Relaxed structures from a DFT study of acetone adsorbed on diamond(100)-(2×1), with one H on each dimer atom

They can include metastable forms and reference structures, such as a clean host or a free molecule. Learned potentials proposed many of the starting structures, and made any amorphous part.

A slab (C131H38O), relaxed in r2SCAN+rVV10 with the first 64 atoms held:
170
Lattice="10.0616 0 0 0 10.0616 0 0 0 29" pbc="T T F"
H 0 0.053 5.001
H 2.515 0.054 5
H 5.031 0.055 5
H 7.546 0.054 5
H 0 2.539 5.028
H 2.516 2.54 5.028
H 5.031 2.541 5.029
H 7.546 2.54 5.028
H 0 5.085 5
H 2.516 5.085 5
H 5.031 5.085 5.001
H 7.546 5.085 5
H 0 7.57 5.028
H 2.517 7.57 5.029
H 5.031 7.57 5.028
H 7.545 7.57 5.029
C 0 0.473 6.012
C 2.515 0.473 6.011
C 5.031 0.474 6.012
C 7.546 0.473 6.011
C 0 2.096 6.029
C 2.515 2.097 6.029
C 5.031 2.097 6.03
C 7.546 2.097 6.029
C 0 5.504 6.012
C 2.515 5.504 6.012
C 5.031 5.504 6.012
C 7.546 5.504 6.012
C 0 7.127 6.03
C 2.516 7.127 6.03
C 5.031 7.127 6.029
C 7.546 7.127 6.03
C 1.258 0.11 6.818
C 3.773 0.11 6.818
C 6.288 0.11 6.818
C 8.804 0.11 6.818
C 1.258 2.446 6.843
C 3.773 2.446 6.844
C 6.289 2.446 6.844
C 8.804 2.446 6.843
C 1.258 5.141 6.818
C 3.773 5.141 6.819
C 6.288 5.141 6.819
C 8.804 5.141 6.818
C 1.258 7.477 6.843
C 3.774 7.477 6.843
C 6.288 7.477 6.843
C 8.804 7.477 6.843
C 1.258 3.808 7.638
C 3.773 3.808 7.638
C 6.289 3.808 7.638
C 8.804 3.808 7.638
C 1.258 8.839 7.638
C 3.773 8.839 7.638
C 6.288 8.839 7.638
C 8.804 8.839 7.638
C 1.258 1.258 7.823
C 3.773 1.258 7.823
C 6.288 1.258 7.823
C 8.804 1.258 7.823
C 1.258 6.289 7.823
C 3.773 6.289 7.824
C 6.288 6.289 7.824
C 8.804 6.289 7.823
C 0 3.809 8.563
C 2.516 3.809 8.563
C 5.031 3.809 8.563
C 7.546 3.809 8.563
C 0 8.839 8.563
C 2.515 8.839 8.563
C 5.031 8.839 8.563
C 7.546 8.839 8.563
C 0 1.261 8.674
C 2.516 1.261 8.675
C 5.031 1.261 8.675
C 7.546 1.26 8.675
C 0 6.292 8.675
C 2.515 6.292 8.675
C 5.031 6.292 8.676
C 7.546 6.292 8.675
C 0 2.556 9.456
C 2.516 2.556 9.456
C 5.031 2.556 9.456
C 7.546 2.556 9.456
C 0 7.587 9.457
C 2.515 7.587 9.457
C 5.031 7.587 9.457
C 7.546 7.587 9.457
C 0 0.008 9.568
C 2.516 0.008 9.568
C 5.031 0.008 9.569
C 7.546 0.008 9.568
C 0 5.039 9.569
C 2.515 5.039 9.569
C 5.031 5.039 9.569
C 7.546 5.039 9.569
C 1.258 2.558 10.307
C 3.773 2.558 10.308
C 6.288 2.558 10.308
C 8.804 2.558 10.307
C 1.258 7.589 10.309
C 3.773 7.589 10.309
C 6.289 7.589 10.309
C 8.804 7.59 10.308
C 1.258 0.008 10.493
C 3.773 0.008 10.494
C 6.289 0.008 10.494
C 8.804 0.008 10.493
C 1.258 5.04 10.494
C 3.773 5.04 10.495
C 6.289 5.04 10.495
C 8.804 5.04 10.495
C 1.258 1.37 11.286
C 3.774 1.37 11.288
C 6.289 1.371 11.288
C 8.803 1.371 11.287
C 1.258 3.707 11.312
C 3.773 3.707 11.313
C 6.288 3.706 11.312
C 8.803 3.707 11.313
C 1.257 6.402 11.29
C 3.773 6.402 11.29
C 6.289 6.402 11.29
C 8.804 6.403 11.29
C 1.257 8.738 11.314
C 3.773 8.738 11.314
C 6.29 8.738 11.314
C 8.804 8.737 11.313
C 0 1.72 12.098
C 2.515 1.72 12.101
C 5.031 1.72 12.102
C 7.546 1.719 12.103
C 0 3.343 12.118
C 2.515 3.343 12.119
C 5.031 3.343 12.119
C 7.546 3.343 12.119
C 0 6.754 12.103
C 2.515 6.753 12.103
C 5.031 6.753 12.103
C 7.546 6.754 12.104
C -0.001 8.377 12.122
C 2.515 8.376 12.119
C 5.031 8.376 12.12
C 7.547 8.377 12.123
H 0 1.265 13.092
H 2.517 1.275 13.102
H 5.033 1.278 13.104
H 7.546 1.269 13.1
H 0.004 3.769 13.128
H 2.515 3.764 13.131
H 5.032 3.764 13.131
H 7.542 3.768 13.128
H 2.515 6.312 13.106
H 5.032 6.313 13.106
H 7.547 6.314 13.107
H 10.06 6.315 13.107
H 2.515 8.795 13.131
H 5.034 8.795 13.131
H 7.553 8.795 13.133
H 10.052 8.792 13.134
H 8.819 2.818 14.933
O 8.746 9.876 15.242
H 1.162 1.799 15.283
H 1.213 0.01 15.358
C 9.307 0.844 15.548
H 7.483 1.958 15.732
C 8.557 2.134 15.745
C 0.739 0.907 15.751
H 8.856 2.622 16.676
H 0.947 0.981 16.823

A slab (C131H38O), relaxed in r2SCAN+rVV10 with the first 64 atoms held:
170
Lattice="10.0616 0 0 0 10.0616 0 0 0 29" pbc="T T F"
H 0 0.053 5.001
H 2.515 0.054 5
H 5.031 0.055 5
H 7.546 0.054 5
H 0 2.539 5.028
H 2.516 2.54 5.028
H 5.031 2.541 5.029
H 7.546 2.54 5.028
H 0 5.085 5
H 2.516 5.085 5
H 5.031 5.085 5.001
H 7.546 5.085 5
H 0 7.57 5.028
H 2.517 7.57 5.029
H 5.031 7.57 5.028
H 7.545 7.57 5.029
C 0 0.473 6.012
C 2.515 0.473 6.011
C 5.031 0.474 6.012
C 7.546 0.473 6.011
C 0 2.096 6.029
C 2.515 2.097 6.029
C 5.031 2.097 6.03
C 7.546 2.097 6.029
C 0 5.504 6.012
C 2.515 5.504 6.012
C 5.031 5.504 6.012
C 7.546 5.504 6.012
C 0 7.127 6.03
C 2.516 7.127 6.03
C 5.031 7.127 6.029
C 7.546 7.127 6.03
C 1.258 0.11 6.818
C 3.773 0.11 6.818
C 6.288 0.11 6.818
C 8.804 0.11 6.818
C 1.258 2.446 6.843
C 3.773 2.446 6.844
C 6.289 2.446 6.844
C 8.804 2.446 6.843
C 1.258 5.141 6.818
C 3.773 5.141 6.819
C 6.288 5.141 6.819
C 8.804 5.141 6.818
C 1.258 7.477 6.843
C 3.774 7.477 6.843
C 6.288 7.477 6.843
C 8.804 7.477 6.843
C 1.258 3.808 7.638
C 3.773 3.808 7.638
C 6.289 3.808 7.638
C 8.804 3.808 7.638
C 1.258 8.839 7.638
C 3.773 8.839 7.638
C 6.288 8.839 7.638
C 8.804 8.839 7.638
C 1.258 1.258 7.823
C 3.773 1.258 7.823
C 6.288 1.258 7.823
C 8.804 1.258 7.823
C 1.258 6.289 7.823
C 3.773 6.289 7.824
C 6.288 6.289 7.824
C 8.804 6.289 7.823
C 0 3.808 8.563
C 2.515 3.808 8.563
C 5.031 3.808 8.563
C 7.546 3.808 8.563
C 0 8.839 8.563
C 2.515 8.839 8.563
C 5.031 8.84 8.563
C 7.546 8.839 8.563
C 0 1.261 8.675
C 2.515 1.261 8.675
C 5.031 1.261 8.675
C 7.546 1.261 8.675
C 0 6.292 8.675
C 2.515 6.292 8.675
C 5.031 6.292 8.675
C 7.546 6.292 8.675
C 0 2.555 9.457
C 2.515 2.556 9.457
C 5.031 2.556 9.457
C 7.546 2.555 9.457
C 0 7.587 9.456
C 2.515 7.587 9.456
C 5.031 7.587 9.457
C 7.546 7.587 9.457
C 0 0.008 9.569
C 2.515 0.008 9.569
C 5.031 0.009 9.569
C 7.546 0.008 9.569
C 0 5.039 9.568
C 2.515 5.039 9.568
C 5.031 5.039 9.569
C 7.547 5.039 9.569
C 1.258 2.558 10.308
C 3.773 2.558 10.308
C 6.289 2.558 10.308
C 8.804 2.558 10.308
C 1.257 7.589 10.307
C 3.773 7.589 10.307
C 6.289 7.589 10.308
C 8.804 7.589 10.308
C 1.258 0.009 10.494
C 3.773 0.009 10.494
C 6.289 0.009 10.494
C 8.804 0.009 10.495
C 1.258 5.039 10.494
C 3.773 5.039 10.493
C 6.289 5.039 10.494
C 8.804 5.039 10.494
C 1.257 1.371 11.289
C 3.773 1.371 11.29
C 6.289 1.371 11.289
C 8.804 1.371 11.29
C 1.257 3.706 11.313
C 3.772 3.707 11.314
C 6.289 3.707 11.313
C 8.805 3.707 11.313
C 1.257 6.401 11.287
C 3.773 6.401 11.287
C 6.289 6.401 11.289
C 8.805 6.402 11.289
C 1.257 8.737 11.313
C 3.773 8.738 11.313
C 6.289 8.738 11.313
C 8.804 8.737 11.313
C 0 1.723 12.103
C 2.515 1.722 12.103
C 5.031 1.721 12.102
C 7.547 1.722 12.103
C 0 3.346 12.123
C 2.514 3.345 12.12
C 5.031 3.344 12.119
C 7.547 3.345 12.12
C 0 6.75 12.105
C 2.515 6.752 12.098
C 5.031 6.752 12.1
C 7.547 6.752 12.103
C 0 8.373 12.12
C 2.515 8.374 12.118
C 5.031 8.375 12.119
C 7.547 8.374 12.12
H 0 1.283 13.106
H 2.514 1.282 13.106
H 5.031 1.281 13.105
H 7.547 1.282 13.105
H 0.005 3.764 13.132
H 2.505 3.761 13.131
H 5.033 3.762 13.131
H 7.55 3.764 13.131
H 0 6.302 13.103
H 2.514 6.302 13.095
H 5.034 6.31 13.103
H 7.549 6.309 13.105
H 0 8.797 13.13
H 2.514 8.797 13.129
H 5.031 8.795 13.131
H 7.547 8.794 13.131
H 3.926 5.157 14.956
O 0.924 4.9 15.237
H 0.984 7.442 15.28
H 2.773 7.497 15.31
C 1.915 5.528 15.543
C 1.882 7.024 15.729
H 3.137 3.776 15.756
C 3.246 4.859 15.761
H 3.704 5.195 16.695
H 1.879 7.241 16.802

A slab (C131H38O), relaxed in r2SCAN+rVV10 with the first 64 atoms held:
170
Lattice="10.0616 0 0 0 10.0616 0 0 0 29" pbc="T T F"
H 0 0.053 5.001
H 2.515 0.054 5
H 5.031 0.055 5
H 7.546 0.054 5
H 0 2.539 5.028
H 2.516 2.54 5.028
H 5.031 2.541 5.029
H 7.546 2.54 5.028
H 0 5.085 5
H 2.516 5.085 5
H 5.031 5.085 5.001
H 7.546 5.085 5
H 0 7.57 5.028
H 2.517 7.57 5.029
H 5.031 7.57 5.028
H 7.545 7.57 5.029
C 0 0.473 6.012
C 2.515 0.473 6.011
C 5.031 0.474 6.012
C 7.546 0.473 6.011
C 0 2.096 6.029
C 2.515 2.097 6.029
C 5.031 2.097 6.03
C 7.546 2.097 6.029
C 0 5.504 6.012
C 2.515 5.504 6.012
C 5.031 5.504 6.012
C 7.546 5.504 6.012
C 0 7.127 6.03
C 2.516 7.127 6.03
C 5.031 7.127 6.029
C 7.546 7.127 6.03
C 1.258 0.11 6.818
C 3.773 0.11 6.818
C 6.288 0.11 6.818
C 8.804 0.11 6.818
C 1.258 2.446 6.843
C 3.773 2.446 6.844
C 6.289 2.446 6.844
C 8.804 2.446 6.843
C 1.258 5.141 6.818
C 3.773 5.141 6.819
C 6.288 5.141 6.819
C 8.804 5.141 6.818
C 1.258 7.477 6.843
C 3.774 7.477 6.843
C 6.288 7.477 6.843
C 8.804 7.477 6.843
C 1.258 3.808 7.638
C 3.773 3.808 7.638
C 6.289 3.808 7.638
C 8.804 3.808 7.638
C 1.258 8.839 7.638
C 3.773 8.839 7.638
C 6.288 8.839 7.638
C 8.804 8.839 7.638
C 1.258 1.258 7.823
C 3.773 1.258 7.823
C 6.288 1.258 7.823
C 8.804 1.258 7.823
C 1.258 6.289 7.823
C 3.773 6.289 7.824
C 6.288 6.289 7.824
C 8.804 6.289 7.823
C 0 3.809 8.563
C 2.515 3.809 8.563
C 5.031 3.809 8.563
C 7.546 3.809 8.563
C 0 8.839 8.563
C 2.515 8.839 8.563
C 5.031 8.839 8.563
C 7.546 8.839 8.563
C 0 1.261 8.675
C 2.515 1.261 8.675
C 5.031 1.261 8.675
C 7.546 1.261 8.675
C 0 6.292 8.675
C 2.515 6.292 8.675
C 5.031 6.292 8.676
C 7.546 6.292 8.675
C 0 2.556 9.456
C 2.515 2.556 9.456
C 5.031 2.556 9.456
C 7.546 2.556 9.457
C 0 7.586 9.457
C 2.515 7.587 9.457
C 5.031 7.587 9.457
C 7.546 7.587 9.457
C 0 0.008 9.568
C 2.515 0.008 9.568
C 5.031 0.008 9.569
C 7.546 0.008 9.569
C 0 5.039 9.569
C 2.515 5.039 9.569
C 5.031 5.039 9.569
C 7.546 5.039 9.569
C 1.257 2.558 10.307
C 3.773 2.558 10.307
C 6.289 2.558 10.308
C 8.804 2.558 10.308
C 1.257 7.589 10.308
C 3.773 7.589 10.309
C 6.288 7.589 10.309
C 8.804 7.589 10.308
C 1.257 0.008 10.494
C 3.773 0.009 10.493
C 6.289 0.009 10.494
C 8.804 0.008 10.494
C 1.258 5.04 10.494
C 3.773 5.04 10.494
C 6.289 5.04 10.495
C 8.804 5.04 10.495
C 1.256 1.371 11.287
C 3.773 1.371 11.287
C 6.289 1.371 11.289
C 8.804 1.371 11.288
C 1.257 3.707 11.312
C 3.773 3.707 11.312
C 6.289 3.707 11.313
C 8.804 3.707 11.313
C 1.257 6.402 11.29
C 3.773 6.402 11.29
C 6.289 6.402 11.29
C 8.804 6.402 11.29
C 1.256 8.737 11.313
C 3.772 8.738 11.314
C 6.289 8.738 11.314
C 8.805 8.737 11.313
C 0 1.719 12.104
C 2.515 1.721 12.098
C 5.031 1.722 12.1
C 7.547 1.721 12.103
C 0 3.343 12.119
C 2.515 3.344 12.118
C 5.031 3.344 12.119
C 7.547 3.344 12.12
C 0 6.754 12.103
C 2.515 6.753 12.103
C 5.031 6.752 12.103
C 7.546 6.753 12.103
C 0 8.377 12.123
C 2.514 8.376 12.12
C 5.031 8.375 12.119
C 7.547 8.376 12.12
H 2.514 1.272 13.096
H 5.034 1.279 13.103
H 7.549 1.278 13.104
H 10.06 1.27 13.102
H 0 3.767 13.129
H 2.514 3.768 13.128
H 5.031 3.764 13.131
H 7.547 3.764 13.131
H 0 6.314 13.106
H 2.514 6.314 13.106
H 5.031 6.312 13.105
H 7.547 6.313 13.105
H 0.003 8.795 13.132
H 2.506 8.793 13.131
H 5.032 8.794 13.132
H 7.55 8.795 13.131
H 3.796 0.276 14.988
O 0.81 9.907 15.24
H 0.708 2.384 15.277
H 2.49 2.548 15.289
C 1.758 0.534 15.55
C 1.634 2.027 15.722
H 3.079 8.921 15.792
C 3.125 10.008 15.788
H 3.55 0.316 16.724
H 1.628 2.255 16.793

A slab (C131H38O), relaxed in r2SCAN+rVV10 with the first 64 atoms held:
170
Lattice="10.0616 0 0 0 10.0616 0 0 0 29" pbc="T T F"
H 0 0.053 5.001
H 2.515 0.054 5
H 5.031 0.055 5
H 7.546 0.054 5
H 0 2.539 5.028
H 2.516 2.54 5.028
H 5.031 2.541 5.029
H 7.546 2.54 5.028
H 0 5.085 5
H 2.516 5.085 5
H 5.031 5.085 5.001
H 7.546 5.085 5
H 0 7.57 5.028
H 2.517 7.57 5.029
H 5.031 7.57 5.028
H 7.545 7.57 5.029
C 0 0.473 6.012
C 2.515 0.473 6.011
C 5.031 0.474 6.012
C 7.546 0.473 6.011
C 0 2.096 6.029
C 2.515 2.097 6.029
C 5.031 2.097 6.03
C 7.546 2.097 6.029
C 0 5.504 6.012
C 2.515 5.504 6.012
C 5.031 5.504 6.012
C 7.546 5.504 6.012
C 0 7.127 6.03
C 2.516 7.127 6.03
C 5.031 7.127 6.029
C 7.546 7.127 6.03
C 1.258 0.11 6.818
C 3.773 0.11 6.818
C 6.288 0.11 6.818
C 8.804 0.11 6.818
C 1.258 2.446 6.843
C 3.773 2.446 6.844
C 6.289 2.446 6.844
C 8.804 2.446 6.843
C 1.258 5.141 6.818
C 3.773 5.141 6.819
C 6.288 5.141 6.819
C 8.804 5.141 6.818
C 1.258 7.477 6.843
C 3.774 7.477 6.843
C 6.288 7.477 6.843
C 8.804 7.477 6.843
C 1.258 3.808 7.638
C 3.773 3.808 7.638
C 6.289 3.808 7.638
C 8.804 3.808 7.638
C 1.258 8.839 7.638
C 3.773 8.839 7.638
C 6.288 8.839 7.638
C 8.804 8.839 7.638
C 1.258 1.258 7.823
C 3.773 1.258 7.823
C 6.288 1.258 7.823
C 8.804 1.258 7.823
C 1.258 6.289 7.823
C 3.773 6.289 7.824
C 6.288 6.289 7.824
C 8.804 6.289 7.823
C 0 3.808 8.563
C 2.515 3.808 8.563
C 5.031 3.808 8.563
C 7.546 3.808 8.563
C 0 8.84 8.563
C 2.515 8.839 8.563
C 5.03 8.84 8.563
C 7.546 8.84 8.563
C 0 1.261 8.675
C 2.515 1.261 8.675
C 5.031 1.261 8.675
C 7.546 1.261 8.675
C 0 6.292 8.675
C 2.515 6.292 8.675
C 5.03 6.292 8.675
C 7.546 6.292 8.675
C 0 2.556 9.457
C 2.515 2.556 9.457
C 5.031 2.556 9.457
C 7.546 2.556 9.457
C 0 7.587 9.456
C 2.515 7.587 9.457
C 5.03 7.587 9.457
C 7.546 7.587 9.456
C 0 0.009 9.569
C 2.515 0.008 9.569
C 5.031 0.009 9.569
C 7.546 0.009 9.569
C 0 5.039 9.568
C 2.515 5.039 9.569
C 5.031 5.039 9.569
C 7.547 5.039 9.568
C 1.258 2.559 10.308
C 3.773 2.558 10.309
C 6.289 2.558 10.308
C 8.804 2.558 10.308
C 1.258 7.589 10.308
C 3.773 7.589 10.308
C 6.288 7.589 10.307
C 8.804 7.589 10.307
C 1.258 0.009 10.495
C 3.773 0.009 10.494
C 6.289 0.009 10.494
C 8.804 0.009 10.494
C 1.258 5.039 10.494
C 3.773 5.039 10.494
C 6.289 5.039 10.493
C 8.804 5.039 10.494
C 1.257 1.371 11.29
C 3.773 1.371 11.29
C 6.289 1.371 11.29
C 8.805 1.371 11.29
C 1.257 3.707 11.313
C 3.773 3.707 11.314
C 6.289 3.707 11.314
C 8.805 3.706 11.313
C 1.257 6.402 11.289
C 3.772 6.401 11.289
C 6.288 6.401 11.287
C 8.805 6.401 11.287
C 1.258 8.738 11.313
C 3.773 8.738 11.314
C 6.288 8.738 11.312
C 8.805 8.738 11.312
C 0 1.723 12.103
C 2.515 1.722 12.103
C 5.031 1.722 12.103
C 7.547 1.722 12.103
C 0 3.346 12.123
C 2.515 3.345 12.12
C 5.031 3.344 12.119
C 7.548 3.345 12.12
C 0 6.75 12.104
C 2.515 6.752 12.103
C 5.031 6.752 12.101
C 7.546 6.752 12.098
C 0 8.374 12.12
C 2.515 8.374 12.12
C 5.031 8.375 12.119
C 7.546 8.375 12.118
H 0 1.283 13.106
H 2.514 1.282 13.105
H 5.031 1.281 13.105
H 7.548 1.283 13.106
H 2.512 3.764 13.132
H 5.03 3.763 13.132
H 7.556 3.762 13.132
H 10.058 3.764 13.132
H 0.001 6.301 13.102
H 2.512 6.309 13.105
H 5.028 6.31 13.103
H 7.548 6.303 13.096
H 0 8.798 13.13
H 2.515 8.795 13.131
H 5.031 8.795 13.131
H 7.548 8.799 13.128
H 6.226 5.332 14.988
O 9.21 4.875 15.239
H 9.33 7.413 15.276
H 7.549 7.591 15.297
C 8.267 5.571 15.549
C 8.403 7.062 15.724
H 6.932 3.907 15.787
C 6.895 4.994 15.786
H 6.474 5.365 16.723
H 8.416 7.287 16.795
